Relaxed structures: NiSi2 on Cd2SeTe(110)

The contact is strained to fit the semiconductor's face, in one or more orientations, and the learned potential PET-MAD chose the terminations. DFT then relaxed each cell, with the semiconductor's middle held.

A periodic cell with two interfaces (Cd39Ni39Se18Si60Te21), relaxed in r2SCAN:
177
Lattice="4.5008 6.3242 0 -9.0015 6.3242 0 -0.3494 -3.6714 44.2786" pbc="T T T"
Te -2.25 1.58 0
Cd -4.501 6.213 0
Cd 0 6.213 0
Te -6.751 7.905 0
Te -2.25 7.905 0
Cd -4.501 12.537 0
Cd -2.25 3.273 2.25
Cd 2.25 3.273 2.25
Se -4.501 4.744 2.25
Se 0 4.744 2.25
Cd -2.25 9.598 2.25
Se -4.501 11.068 2.25
Cd 0 -0.111 4.5
Te -2.25 1.58 4.5
Cd -4.501 6.213 4.5
Cd 0 6.213 4.5
Te -6.751 7.905 4.5
Te -2.25 7.905 4.5
Cd 2.242 3.289 6.746
Se -0.044 4.699 6.72
Se -4.475 4.765 6.736
Se -4.494 11.061 6.718
Cd -2.285 3.222 6.791
Cd -2.222 9.607 6.75
Cd -0.031 0.023 8.849
Cd -4.38 6.305 8.916
Te -2.388 1.498 9.023
Cd -0.108 6.08 9.016
Te -6.702 7.9 8.973
Te -2.166 8.03 9.072
Cd -6.591 3.681 11.104
Se -0.162 4.414 11.092
Se -4.511 11.181 11.075
Cd 2.299 3.336 11.171
Se -4.289 4.983 11.225
Cd -2.448 2.997 11.434
Te -3.081 1.029 13.52
Cd -0.03 -0.761 13.62
Te 1.954 1.88 13.583
Cd -3.739 6.316 13.554
Cd -0.614 5.138 13.663
Te -2.224 8.924 13.688
Ni -0.266 8.308 15.322
Ni -1.775 -0.099 15.438
Ni 0.522 3.046 15.443
Ni 3.056 3.515 15.492
Ni -2.466 5.125 15.47
Ni -5.57 7.254 15.464
Ni -3.334 10.358 15.462
Si -0.645 1.461 16.617
Si -3.644 3.563 16.562
Si 1.521 4.702 16.639
Si -6.673 5.631 16.602
Si -1.377 6.725 16.602
Si -0.258 -1.132 16.719
Si -3.308 0.947 16.713
Si -6.237 3.031 16.708
Si -1.016 4.052 16.724
Si -4.021 6.171 16.665
Si -4.358 8.749 16.685
Si 1.91 1.906 16.804
Ni 0.828 0.371 18.141
Ni -2.173 2.477 18.096
Ni 3.075 3.552 18.087
Ni -5.147 4.608 18.084
Ni 0.084 5.68 18.12
Ni -2.862 7.774 18.091
Si -0.296 -1.21 19.379
Si -3.287 0.918 19.395
Si -0.668 1.442 19.441
Si 1.963 1.972 19.39
Si -6.267 3.033 19.375
Si -3.656 3.558 19.42
Si -1.04 4.073 19.371
Si 1.588 4.612 19.426
Si -6.643 5.656 19.426
Si -4.023 6.191 19.355
Si -1.401 6.725 19.444
Si -4.396 8.824 19.401
Ni -1.786 -0.149 20.777
Ni -4.781 1.983 20.78
Ni 0.464 3.032 20.773
Ni -7.781 4.072 20.763
Ni -2.531 5.14 20.762
Ni -5.514 7.256 20.757
Si -0.273 -1.192 22.139
Si -3.287 0.918 22.144
Si -0.66 1.441 22.076
Si 1.981 1.981 22.136
Si -3.656 3.564 22.077
Si -1.037 4.084 22.139
Si 1.593 4.607 22.09
Si -6.65 5.664 22.062
Si -4.026 6.195 22.138
Si -1.411 6.72 22.085
Si -4.397 8.823 22.086
Si -6.285 3.026 22.154
Ni 0.852 0.392 23.434
Ni -2.164 2.497 23.443
Ni 3.109 3.564 23.462
Ni -5.152 4.619 23.452
Ni 0.087 5.668 23.456
Ni -2.907 7.763 23.477
Si -0.268 -1.177 24.804
Si -3.28 0.925 24.798
Si -0.663 1.434 24.823
Si 1.973 1.97 24.772
Si -6.279 3.034 24.797
Si -3.663 3.543 24.843
Si -1.034 4.075 24.776
Si 1.597 4.619 24.834
Si -6.655 5.669 24.837
Si -4.028 6.186 24.812
Si -1.411 6.696 24.868
Si -4.403 8.832 24.866
Ni -1.777 -0.116 26.128
Ni -4.79 1.97 26.121
Ni 0.462 3.009 26.071
Ni -7.76 4.099 26.133
Ni -2.528 5.091 26.13
Ni -5.549 7.252 26.11
Si -3.72 3.499 27.495
Si 1.608 4.617 27.457
Si -6.659 5.617 27.484
Si -4.044 6.189 27.515
Si -1.337 6.743 27.511
Si -4.368 8.883 27.511
Si -0.31 -1.195 27.624
Si -0.663 1.434 27.554
Si 1.871 2.001 27.553
Si -0.921 4.044 27.558
Si -3.264 0.942 27.655
Si -6.269 3.021 27.666
Ni -2.516 5.107 28.748
Ni -2.911 7.719 28.739
Ni 0.853 0.372 28.795
Ni -2.131 2.556 28.801
Ni 3.051 3.521 28.776
Ni 0.141 5.658 28.794
Ni -5.561 7.272 28.763
Ni -5.144 4.636 28.879
Cd -5.464 1.334 30.467
Cd -0.27 2.066 30.648
Te -7.105 5.182 30.556
Te 1.487 4.406 30.652
Cd -4.267 8.805 30.712
Te -3.299 3.777 30.807
Cd -2.708 5.712 32.942
Cd -2.59 -0.413 33.014
Se -4.965 0.868 33.078
Se -0.399 1.101 33.149
Cd -6.961 6.291 33.133
Se -4.652 7.599 33.109
Cd -4.934 2.454 35.246
Te -7.025 4.354 35.207
Te -2.681 4.151 35.287
Te 1.906 4.22 35.276
Cd -0.372 2.573 35.369
Cd -4.757 8.986 35.383
Cd -2.614 -0.401 37.516
Se -4.88 1.049 37.534
Cd -7.07 5.935 37.528
Cd -2.617 5.895 37.502
Se -4.824 7.417 37.545
Se -0.347 1.047 37.564
Cd -4.85 2.542 39.778
Cd -0.349 2.542 39.778
Te -7.1 4.233 39.778
Te -2.6 4.233 39.778
Te 1.901 4.233 39.778
Cd -4.85 8.866 39.778
Cd -2.6 -0.398 42.028
Se -4.85 1.072 42.028
Se -0.349 1.072 42.028
Cd -7.1 5.926 42.028
Cd -2.6 5.926 42.028
Se -4.85 7.396 42.028

A periodic cell with two interfaces (Cd33Ni28Se18Si54Te15), relaxed in r2SCAN:
148
Lattice="4.5008 6.3242 0 -9.0015 6.3242 0 0.0082 3.1715 37.7388" pbc="T T T"
Te -2.25 1.58 0
Cd -4.501 6.213 0
Cd 0 6.213 0
Te -6.751 7.905 0
Te -2.25 7.905 0
Cd -4.501 12.537 0
Cd -2.25 3.273 2.25
Se -4.501 4.743 2.25
Se 0 4.744 2.25
Cd -6.751 9.598 2.25
Cd -2.25 9.598 2.25
Se -4.501 11.068 2.25
Cd -4.501 6.213 4.5
Cd 0 6.213 4.5
Te -6.751 7.905 4.5
Te -2.25 7.905 4.5
Te 2.25 7.905 4.5
Cd -4.501 12.537 4.5
Se -4.493 4.675 6.723
Cd -2.281 9.61 6.749
Cd -6.744 9.679 6.676
Se -4.501 11.1 6.717
Se 0.002 4.755 6.758
Cd -2.216 3.183 6.856
Te -6.772 7.889 8.842
Cd -4.53 6.226 8.88
Te -2.2 7.758 8.879
Cd -4.644 12.705 8.872
Cd 0.177 6.239 9.003
Te 2.227 8.124 9.316
Se -4.423 11.032 10.877
Se -0.039 4.667 11.227
Cd -2.359 9.236 11.202
Cd -6.75 9.345 11.168
Se -4.962 4.943 11.425
Cd -1.461 2.23 12.328
Si -3.523 4.072 13.245
Si 0.834 5.858 13.193
Ni -1.449 5.131 13.269
Si -6.123 5.975 13.262
Si -8.203 7.454 13.26
Si -1.507 7.453 13.261
Ni -3.8 11.412 13.3
Ni 0.688 8.114 13.399
Si -3.811 8.988 13.393
Si -5.968 10.591 13.404
Ni -6.02 8.272 13.459
Si -0.375 4.257 15.045
Si -2.637 5.845 15.009
Si -2.604 10.563 15.044
Ni -4.869 5.043 15.059
Si -0.423 9.006 15.107
Si -4.904 12.235 15.112
Ni 1.855 5.062 15.22
Si -4.839 7.386 15.159
Si 1.916 7.447 15.16
Si -7.204 9.043 15.201
Ni -0.361 1.909 15.257
Ni -2.639 8.196 15.255
Si -1.568 2.724 17.003
Si -3.758 4.261 16.952
Ni -1.544 5.073 16.973
Si -6.002 5.84 16.961
Si 0.664 5.887 16.964
Si -8.213 7.412 17.035
Si -1.491 7.422 17.047
Si -3.769 9.023 17.048
Si -5.947 10.563 16.987
Ni -3.722 11.38 16.965
Ni -5.986 8.198 17.062
Ni 0.704 8.242 17.067
Si -0.358 4.25 18.819
Ni 1.865 5.068 18.801
Si -2.67 5.865 18.85
Si -4.911 12.2 18.829
Ni -0.387 1.896 18.89
Ni -4.888 5.058 18.854
Si -4.859 7.412 18.924
Si 1.894 7.425 18.884
Ni -2.636 8.23 18.945
Si -7.17 9.027 18.894
Si -0.411 9.038 18.915
Si -2.606 10.587 18.86
Ni -1.485 5.037 20.681
Si 0.731 5.862 20.696
Si -5.99 10.584 20.697
Si 0.789 10.574 20.707
Ni -3.795 11.404 20.677
Si -1.567 12.211 20.739
Si -1.446 7.402 20.759
Ni -6.043 8.236 20.771
Ni 0.779 8.219 20.777
Si -3.834 9.049 20.782
Si 3 9.003 20.781
Si -3.756 13.747 20.79
Ni 1.863 5.036 22.487
Si -2.703 5.882 22.542
Ni -2.644 8.226 22.53
Ni -0.36 11.396 22.485
Si -0.336 4.224 22.581
Si -0.401 9.075 22.63
Si -2.582 10.611 22.584
Si -4.923 12.17 22.634
Si -4.875 7.42 22.698
Si 1.899 7.403 22.697
Ni 4.134 8.206 22.682
Si -7.137 9.009 22.732
Ni -1.515 5.111 24.281
Si 0.693 5.827 24.347
Si -1.458 7.426 24.338
Ni -3.812 11.279 24.342
Ni 0.706 8.252 24.44
Ni -5.953 8.294 24.472
Si -3.675 9.025 24.545
Si 2.883 9.138 24.479
Si -6.007 10.616 24.481
Si 0.802 10.618 24.481
Si -3.524 13.56 24.497
Cd -1.459 11.719 25.407
Se 4.042 8.107 26.317
Cd 2.139 6.082 26.537
Se -4.533 7.838 26.512
Cd -2.254 6.185 26.569
Se 0.073 7.879 26.86
Te -2.268 11.298 28.422
Cd -4.318 9.413 28.735
Cd -0.022 3.071 28.857
Te -2.264 4.734 28.897
Cd -0.138 9.554 28.866
Te -6.696 10.931 28.86
Cd -2.209 12.678 30.882
Cd 2.226 6.457 30.991
Se -4.492 7.928 30.98
Se 0.006 7.948 31.021
Se -4.486 14.17 31.016
Cd -2.236 6.527 31.063
Cd 0.008 3.06 33.239
Te -2.242 4.752 33.239
Cd -4.493 9.385 33.239
Cd 0.008 9.385 33.239
Te -6.743 11.076 33.239
Te -2.242 11.076 33.239
Cd -2.242 6.445 35.489
Cd 2.259 6.445 35.489
Se -4.493 7.915 35.489
Se 0.008 7.915 35.489
Cd -2.242 12.769 35.489
Se -4.493 14.239 35.489

A periodic cell with two interfaces (Cd23Ni22Se12Si42Te10), relaxed in r2SCAN:
109
Lattice="0 6.3242 0 -9.0015 0 0 -0.052 0.0115 39.5566" pbc="T T T"
Te -6.751 1.581 0
Te -2.25 1.581 0
Cd -4.501 6.213 0
Cd 0 6.213 0
Cd -6.751 3.273 2.25
Cd -2.25 3.273 2.25
Se -9.002 4.744 2.25
Se -4.501 4.744 2.25
Te -6.751 1.581 4.5
Te -2.25 1.581 4.5
Cd -9.002 6.213 4.5
Cd -4.501 6.213 4.5
Se -8.986 4.618 6.576
Cd -6.702 3.173 6.837
Cd -2.31 3.271 6.772
Se -4.535 4.745 6.766
Cd -9.001 0.024 8.535
Te -2.328 1.562 9.041
Cd -4.527 6.129 9.06
Te -6.749 1.584 9.191
Se -0.226 4.484 10.457
Cd -6.945 3.426 11.441
Se -4.476 4.768 11.363
Cd -2.381 3.017 11.573
Cd -0.675 0.264 11.836
Si -8.278 1.533 13.834
Si -3.957 1.622 13.83
Ni -1.631 1.607 13.845
Ni -4.608 5.719 13.811
Si -5.34 3.535 13.927
Si -0.874 3.785 13.914
Si -6.917 5.86 13.88
Ni -7.599 3.673 13.997
Si -2.321 5.709 13.959
Si -5.345 0.446 15.766
Si -0.89 0.568 15.804
Si -2.339 2.585 15.826
Si -3.891 4.734 15.804
Ni -7.621 0.529 15.924
Si -6.866 2.665 15.911
Si -8.336 4.703 15.884
Ni -4.596 2.573 15.978
Ni -1.611 4.737 15.979
Si -8.342 1.543 17.844
Ni -1.601 1.567 17.83
Ni -4.624 5.768 17.818
Si -3.869 1.574 17.876
Si -5.342 3.626 17.865
Ni -7.606 3.685 17.88
Si -0.876 3.708 17.86
Si -6.883 5.822 17.855
Si -2.354 5.758 17.87
Ni -7.617 0.519 19.799
Si -5.351 0.463 19.827
Si -0.88 0.533 19.797
Ni -4.613 2.6 19.823
Si -2.35 2.588 19.807
Si -6.874 2.651 19.824
Si -8.358 4.707 19.814
Si -3.893 4.747 19.828
Ni -1.633 4.725 19.802
Ni -7.612 3.686 21.747
Si -8.339 1.534 21.777
Si -3.873 1.577 21.779
Ni -1.603 1.572 21.757
Si -5.346 3.623 21.79
Si -0.884 3.718 21.763
Si -6.882 5.824 21.772
Ni -4.618 5.765 21.834
Si -2.348 5.756 21.765
Ni -7.608 0.517 23.704
Ni -4.619 2.572 23.684
Si -6.883 2.651 23.735
Ni -1.629 4.734 23.667
Si -0.888 0.571 23.8
Si -2.357 2.579 23.778
Si -8.345 4.683 23.756
Si -5.341 0.433 23.912
Si -3.892 4.735 23.883
Ni -1.66 1.638 25.738
Ni -7.604 3.612 25.655
Si -0.866 3.788 25.717
Si -8.378 1.46 25.84
Si -3.952 1.61 25.832
Si -5.352 3.52 25.777
Si -6.954 5.812 25.762
Si -2.249 5.765 25.766
Ni -4.602 5.705 25.874
Ni -0.081 5.765 26.785
Cd -2.313 2.959 28.08
Se -4.48 4.723 28.235
Cd -6.928 3.302 28.256
Se -0.186 4.581 28.847
Te -6.764 1.548 30.462
Te -2.375 1.584 30.549
Cd -4.539 6.135 30.537
Cd -0.086 6.326 30.796
Cd -6.79 3.223 32.741
Cd -2.327 3.295 32.789
Se -4.578 4.736 32.82
Se -9.043 4.696 32.904
Te -6.803 1.592 35.056
Te -2.302 1.592 35.056
Cd -4.553 6.225 35.056
Cd -0.052 6.225 35.056
Cd -6.803 3.285 37.306
Cd -2.302 3.285 37.306
Se -4.553 4.755 37.306
Se -0.052 4.755 37.306
